Relaxed structures from a DFT study of interstitial Ti inside the layer in free-standing monolayer 2H-MoS2

They can include metastable forms and reference structures, such as a clean host or a free molecule. Learned potentials proposed many of the starting structures, and made any amorphous part.

A slab (Mo36S72Ti, charge -1, net moment 1 μB), relaxed in rev-vdW-DF2:
109
Lattice="19.0201 0 0 -9.5101 16.4719 0 0 0 19" pbc="T T F"
S -0.013 2.192 7.69
S -7.614 15.363 7.688
S 7.692 15.422 7.743
S 6.325 1.83 7.909
S 9.501 1.831 7.905
S 12.671 1.835 7.906
S 15.847 1.84 7.934
S -1.615 4.638 7.911
S 1.595 4.641 7.902
S 4.747 4.562 7.909
S 7.915 4.57 7.907
S 11.084 4.573 7.904
S 14.253 4.579 7.903
S -3.174 7.341 7.89
S 3.173 7.338 7.897
S 6.336 7.312 7.905
S 9.503 7.313 7.904
S 12.673 7.317 7.901
S 0 7.351 7.889
S -4.739 10.052 7.89
S -1.575 10.071 7.89
S 1.588 10.074 7.892
S 4.75 10.061 7.897
S 7.925 10.056 7.906
S 11.092 10.054 7.903
S -6.299 12.754 7.91
S -3.143 12.796 7.889
S 0.009 12.81 7.892
S 3.165 12.808 7.895
S 6.325 12.78 7.914
S 9.518 12.805 7.934
S -4.691 15.532 7.902
S -1.568 15.55 7.897
S 1.579 15.554 7.897
S 4.72 15.559 7.915
S 3.129 1.805 7.967
Mo 0.068 0.036 8.39
Mo 12.655 0 9.472
Mo 4.741 2.737 9.483
Mo 7.915 2.741 9.474
Mo 11.085 2.746 9.472
Mo -1.6 2.815 9.484
Mo 1.531 2.839 9.485
Mo 14.252 2.753 9.476
Mo -3.192 5.53 9.467
Mo -0.002 5.546 9.47
Mo 3.176 5.52 9.471
Mo 6.331 5.484 9.474
Mo 9.501 5.486 9.472
Mo 12.67 5.491 9.47
Mo -4.754 8.236 9.464
Mo 4.753 8.239 9.469
Mo 7.921 8.226 9.472
Mo 11.09 8.227 9.47
Mo -1.584 8.253 9.463
Mo 1.584 8.255 9.465
Mo -6.316 10.942 9.466
Mo -3.154 10.973 9.463
Mo 0.006 10.984 9.463
Mo 3.166 10.982 9.466
Mo 6.328 10.959 9.472
Mo 9.51 10.966 9.476
Mo -7.87 13.678 9.484
Mo -4.707 13.696 9.47
Mo -1.568 13.716 9.465
Mo 1.584 13.722 9.466
Mo 4.733 13.713 9.473
Mo 7.901 13.699 9.486
Mo -6.284 16.377 9.485
Mo -3.141 16.462 9.471
Mo 0.003 16.468 9.469
Mo 6.304 16.466 9.486
Ti 0.081 0.044 10.685
S 3.124 1.802 11.009
S 6.331 1.824 11.044
S 9.503 1.827 11.039
S 12.668 1.834 11.042
S 15.845 1.844 11.029
S 4.745 4.57 11.044
S 7.917 4.571 11.04
S 11.086 4.575 11.039
S 14.254 4.586 11.039
S -1.619 4.653 11.032
S 1.597 4.655 11.044
S -3.173 7.345 11.038
S 3.169 7.342 11.038
S 6.334 7.316 11.039
S 9.505 7.314 11.039
S 12.678 7.32 11.035
S -0.002 7.357 11.041
S -4.735 10.051 11.038
S -1.575 10.071 11.034
S 1.585 10.075 11.036
S 4.745 10.061 11.04
S 7.922 10.054 11.042
S 11.099 10.052 11.039
S -6.288 12.742 11.032
S -3.138 12.791 11.041
S 0.008 12.806 11.036
S 3.159 12.804 11.042
S 6.315 12.772 11.036
S 9.521 12.801 11.029
S -4.678 15.527 11.044
S -1.566 15.545 11.038
S 1.576 15.55 11.04
S 4.709 15.555 11.036
S -0.022 2.24 11.31
S -7.578 15.331 11.312
S 7.664 15.406 11.259

A slab (Mo36S72Ti, charge -2), relaxed in rev-vdW-DF2:
109
Lattice="19.0201 0 0 -9.5101 16.4719 0 0 0 19" pbc="T T F"
S -0.001 2.167 7.711
S -7.634 15.388 7.711
S 7.637 15.39 7.712
S 3.15 1.818 7.948
S 6.337 1.831 7.905
S 9.51 1.832 7.901
S 12.683 1.832 7.905
S 15.869 1.82 7.948
S -1.604 4.637 7.902
S 1.603 4.637 7.902
S 4.754 4.572 7.905
S 7.925 4.575 7.903
S 11.095 4.575 7.903
S 14.265 4.573 7.905
S -3.171 7.339 7.89
S 0 7.348 7.886
S 3.171 7.339 7.89
S 6.341 7.32 7.901
S 9.51 7.321 7.903
S 12.678 7.32 7.901
S -4.74 10.056 7.891
S -1.579 10.07 7.886
S 1.58 10.07 7.886
S 4.74 10.057 7.891
S 7.928 10.068 7.905
S 11.093 10.068 7.905
S -6.296 12.765 7.902
S -3.147 12.798 7.886
S 0 12.805 7.886
S 3.147 12.798 7.886
S 6.297 12.766 7.902
S 9.51 12.833 7.948
S -4.693 15.542 7.902
S -1.569 15.549 7.891
S 1.57 15.549 7.891
S 4.694 15.543 7.902
Mo 0.003 0.002 8.413
Mo 4.753 2.744 9.475
Mo 7.925 2.745 9.469
Mo 11.094 2.745 9.469
Mo 14.266 2.745 9.475
Mo -1.567 2.827 9.481
Mo 1.564 2.827 9.481
Mo -3.18 5.527 9.466
Mo 0 5.544 9.467
Mo 3.179 5.527 9.466
Mo 6.339 5.491 9.469
Mo 9.51 5.49 9.469
Mo 12.68 5.491 9.469
Mo -4.75 8.239 9.464
Mo 4.75 8.239 9.464
Mo 7.924 8.235 9.469
Mo 11.096 8.236 9.469
Mo -1.582 8.253 9.46
Mo 1.583 8.253 9.46
Mo -6.313 10.954 9.466
Mo -3.154 10.975 9.461
Mo 0 10.982 9.458
Mo 3.154 10.975 9.46
Mo 6.314 10.955 9.466
Mo 9.51 10.982 9.475
Mo -7.845 13.701 9.481
Mo -4.709 13.7 9.467
Mo -1.571 13.716 9.461
Mo 1.572 13.716 9.46
Mo 4.71 13.701 9.467
Mo 7.846 13.703 9.481
Mo -6.279 16.413 9.481
Mo 6.28 16.416 9.481
Mo -3.134 16.462 9.466
Mo 0 16.466 9.464
Mo 3.134 16.463 9.466
Ti 0.003 0.002 10.637
S 3.149 1.818 11.012
S 6.342 1.827 11.037
S 9.51 1.827 11.033
S 12.678 1.828 11.037
S 15.869 1.82 11.013
S 1.605 4.65 11.036
S 4.753 4.578 11.037
S 7.924 4.575 11.035
S 11.095 4.575 11.035
S 14.266 4.579 11.037
S -1.606 4.65 11.036
S -3.169 7.343 11.035
S 3.169 7.343 11.035
S 6.337 7.322 11.033
S 9.51 7.321 11.035
S 12.683 7.322 11.033
S 0 7.355 11.038
S -4.735 10.056 11.035
S -1.577 10.071 11.033
S 1.578 10.071 11.033
S 4.735 10.056 11.035
S 7.922 10.065 11.037
S 11.099 10.065 11.037
S -6.286 12.756 11.036
S -3.141 12.795 11.038
S 0 12.803 11.033
S 3.141 12.795 11.038
S 6.287 12.757 11.036
S 9.51 12.833 11.013
S -4.681 15.537 11.036
S -1.566 15.544 11.035
S 1.567 15.545 11.035
S 4.682 15.538 11.036
S -0.001 2.21 11.289
S -7.597 15.366 11.289
S 7.6 15.369 11.288
